Relaxed crystal structures

TmGaF6 (Fm-3m), relaxed in r2SCAN:
{"group": "Fm-3m", "cell": {"a": 8.025}, "sites": [["Tm", "4a", 0, 0, 0], ["Ga", "4b", 0.5, 0.5, 0.5], ["F", "24e", 0.2645, 0, 0]]}

CdHfF6 (Fm-3m), relaxed in r2SCAN:
{"group": "Fm-3m", "cell": {"a": 8.436}, "sites": [["Cd", "4a", 0, 0, 0], ["Hf", "4b", 0.5, 0.5, 0.5], ["F", "24e", 0.2631, 0, 0]]}

ZnSnF6 (Fm-3m), relaxed in r2SCAN:
{"group": "Fm-3m", "cell": {"a": 7.957}, "sites": [["Zn", "4a", 0, 0, 0], ["Sn", "4b", 0.5, 0.5, 0.5], ["F", "24e", 0.2526, 0, 0]]}

TlAlF6 (Fm-3m), relaxed in r2SCAN:
{"group": "Fm-3m", "cell": {"a": 7.908}, "sites": [["Tl", "4a", 0, 0, 0], ["Al", "4b", 0.5, 0.5, 0.5], ["F", "24e", 0.272, 0, 0]]}

ZnGeF6 (Fm-3m), relaxed in r2SCAN:
{"group": "Fm-3m", "cell": {"a": 7.62}, "sites": [["Zn", "4a", 0, 0, 0], ["Ge", "4b", 0.5, 0.5, 0.5], ["F", "24e", 0.2639, 0, 0]]}

HgSiF6 (Fm-3m), relaxed in r2SCAN:
{"group": "Fm-3m", "cell": {"a": 7.954}, "sites": [["Hg", "4a", 0, 0, 0], ["Si", "4b", 0.5, 0.5, 0.5], ["F", "24e", 0.2872, 0, 0]]}

InGaF6 (Fm-3m), relaxed in r2SCAN:
{"group": "Fm-3m", "cell": {"a": 7.904}, "sites": [["In", "4a", 0, 0, 0], ["Ga", "4b", 0.5, 0.5, 0.5], ["F", "24e", 0.2614, 0, 0]]}

InGaF6 (Fm-3m), relaxed in HSEsol:
{"group": "Fm-3m", "cell": {"a": 7.848}, "sites": [["In", "4a", 0, 0, 0], ["Ga", "4b", 0.5, 0.5, 0.5], ["F", "24e", 0.2615, 0, 0]]}
